Relaxed surfaces of PtTl (P6/mmm)

Miller indices refer to the conventional cell with roughly a = 5.7 Å, c = 4.7 Å. A slab's termination, or an adsorbate's site, needn't be the most stable one. Unless it was free, the lattice is the bulk crystal's, which may come from another functional.

A (0001) slab (9 Pt and 9 Tl atoms), relaxed in r2SCAN:
18
Lattice="5.6644 0 0 -2.8322 4.9055 0 0 0 28.5673" pbc="T T F"
Tl 2.832 1.635 7.266
Tl 0 0 9.376
Pt -1.387 2.469 9.635
Pt 1.387 2.469 9.635
Pt 0 4.872 9.635
Tl 2.832 1.635 11.895
Tl 0 3.27 11.946
Tl 0 0 14.284
Pt 2.832 0 14.284
Pt -1.416 2.453 14.284
Pt 1.416 2.453 14.284
Tl 2.832 1.635 16.621
Tl 0 3.27 16.672
Pt 2.832 0.033 18.932
Pt 1.445 2.436 18.932
Pt 4.219 2.436 18.932
Tl 0 0 19.191
Tl 0 3.27 21.301

A (0001) slab (9 Pt and 9 Tl atoms), relaxed in r2SCAN with the first 6 atoms held:
18
Lattice="5.6644 0 0 -2.8322 4.9055 0 0 0 26.2061" pbc="T T F"
Tl 2.832 1.635 11.922
Tl 0 3.27 11.922
Tl 0 0 14.284
Pt 2.832 0 14.284
Pt -1.416 2.453 14.284
Pt 1.416 2.453 14.284
Tl 2.832 1.635 7.08
Tl 0 3.27 7.08
Tl 0 0 9.429
Pt 2.832 0 9.583
Pt -1.416 2.453 9.583
Pt 1.416 2.453 9.583
Tl 2.832 1.635 16.632
Tl 0 3.27 16.632
Pt 2.832 0 18.848
Pt -1.416 2.453 18.848
Pt 1.416 2.453 18.848
Tl 0 0 19.322

A (10-13) slab (42 Pt and 42 Tl atoms), relaxed in r2SCAN with the first 28 atoms held:
84
Lattice="5.6644 0 0 0 30.9115 0 0 0 24.8921" pbc="T T F"
Pt 1.416 3.778 10.947
Pt 4.248 3.778 10.947
Pt 1.416 19.234 10.947
Pt 4.248 19.234 10.947
Tl 2.832 9.949 11.447
Tl 0 25.405 11.447
Tl 0 1.443 11.697
Pt 2.832 1.443 11.697
Pt 0 16.899 11.697
Tl 2.832 16.899 11.697
Tl 0 8.392 11.946
Tl 2.832 23.848 11.946
Pt 1.416 14.563 12.446
Pt 4.248 14.563 12.446
Pt 1.416 30.019 12.446
Pt 4.248 30.019 12.446
Tl 0 5.278 12.946
Tl 2.832 20.734 12.946
Tl 0 12.228 13.195
Pt 2.832 12.228 13.195
Pt 0 27.683 13.195
Tl 2.832 27.683 13.195
Tl 2.832 3.721 13.445
Tl 0 19.177 13.445
Pt 1.416 9.892 13.945
Pt 4.248 9.892 13.945
Pt 1.416 25.348 13.945
Pt 4.248 25.348 13.945
Tl 0 30.755 7.057
Tl 0 7.119 7.356
Tl 2.832 22.628 7.367
Pt 2.832 30.786 7.447
Tl 0 10.486 8.206
Pt 1.422 28.531 8.165
Pt 4.243 28.531 8.165
Tl 0 3.876 8.342
Pt 1.374 12.885 8.283
Pt 4.29 12.885 8.283
Tl 2.832 19.369 8.335
Tl 2.832 26.117 8.362
Tl 2.832 2.293 8.718
Pt 2.832 10.708 8.842
Tl 0 17.848 8.769
Pt 0 26.265 8.82
Pt 1.449 8.437 9.498
Pt 4.216 8.437 9.498
Pt 1.399 23.955 9.486
Pt 4.266 23.955 9.486
Tl 0 14.811 9.699
Tl 2.832 6.055 10.023
Tl 0 21.556 10
Tl 2.832 30.087 10.018
Pt 0 6.113 10.222
Pt 2.832 21.574 10.222
Tl 2.832 13.124 10.505
Tl 0 28.499 10.507
Tl 2.832 0.546 14.387
Tl 0 16.083 14.385
Pt 0 7.558 14.671
Pt 2.832 23.009 14.67
Tl 2.832 7.616 14.869
Tl 2.832 14.495 14.874
Tl 0 23.026 14.892
Tl 0 29.771 15.193
Pt 1.449 5.234 15.394
Pt 4.216 5.234 15.394
Pt 1.399 20.627 15.407
Pt 4.266 20.627 15.407
Pt 2.832 2.962 16.05
Pt 0 18.317 16.072
Tl 0 26.734 16.123
Tl 2.832 11.378 16.174
Tl 2.832 18.465 16.53
Pt 1.374 0.785 16.609
Pt 4.29 0.785 16.609
Tl 0 9.795 16.55
Tl 2.832 25.213 16.557
Tl 0 3.185 16.686
Pt 1.422 16.051 16.728
Pt 4.243 16.051 16.728
Pt 2.832 13.796 17.446
Tl 0 6.552 17.536
Tl 2.832 21.954 17.525
Tl 0 13.827 17.835

A (10-12) slab (30 Pt and 30 Tl atoms), relaxed in r2SCAN:
60
Lattice="5.6644 0 0 0 21.7769 0 0 0 25.0379" pbc="T T F"
Tl 0 7.35 7.332
Tl 0 18.039 7.439
Pt 1.384 2.032 7.574
Pt 4.28 2.032 7.574
Tl 0 21.459 7.928
Tl 0 10.934 8.243
Pt 2.832 21.751 8.508
Tl 0 4.156 8.612
Pt 2.832 10.857 8.582
Tl 0 14.934 8.754
Pt 1.441 8.7 9.438
Pt 4.224 8.7 9.438
Pt 1.452 19.582 9.428
Pt 4.213 19.582 9.428
Tl 2.832 13.391 9.46
Tl 2.832 2.539 9.767
Tl 2.832 6.383 10.159
Tl 2.832 17.264 10.192
Pt 0 6.428 10.28
Pt 0 17.339 10.39
Tl 2.832 21.286 11.229
Tl 2.832 10.41 11.256
Pt 1.386 4.271 11.396
Pt 4.279 4.271 11.396
Pt 1.418 15.092 11.366
Pt 4.247 15.092 11.366
Tl 0 8.897 11.854
Tl 0 19.836 11.856
Tl 0 12.896 12.444
Pt 2.832 2.045 12.545
Pt 2.832 12.94 12.493
Tl 0 2.089 12.594
Tl 0 6.087 13.184
Tl 0 16.926 13.182
Pt 1.386 10.714 13.642
Pt 4.279 10.714 13.642
Pt 1.418 21.67 13.671
Pt 4.247 21.67 13.671
Tl 2.832 4.575 13.782
Tl 2.832 15.476 13.809
Pt 0 19.422 14.648
Pt 0 8.557 14.758
Tl 2.832 19.497 14.846
Tl 2.832 8.602 14.879
Tl 2.832 12.445 15.271
Tl 2.832 1.594 15.578
Pt 1.441 6.285 15.6
Pt 4.224 6.285 15.6
Pt 1.452 17.18 15.61
Pt 4.213 17.18 15.61
Tl 0 0.051 16.284
Tl 0 10.829 16.426
Pt 2.832 4.128 16.456
Pt 2.832 15.011 16.53
Tl 0 4.051 16.795
Tl 0 15.303 17.11
Pt 1.384 12.953 17.464
Pt 4.28 12.953 17.464
Tl 0 18.722 17.598
Tl 0 7.635 17.706
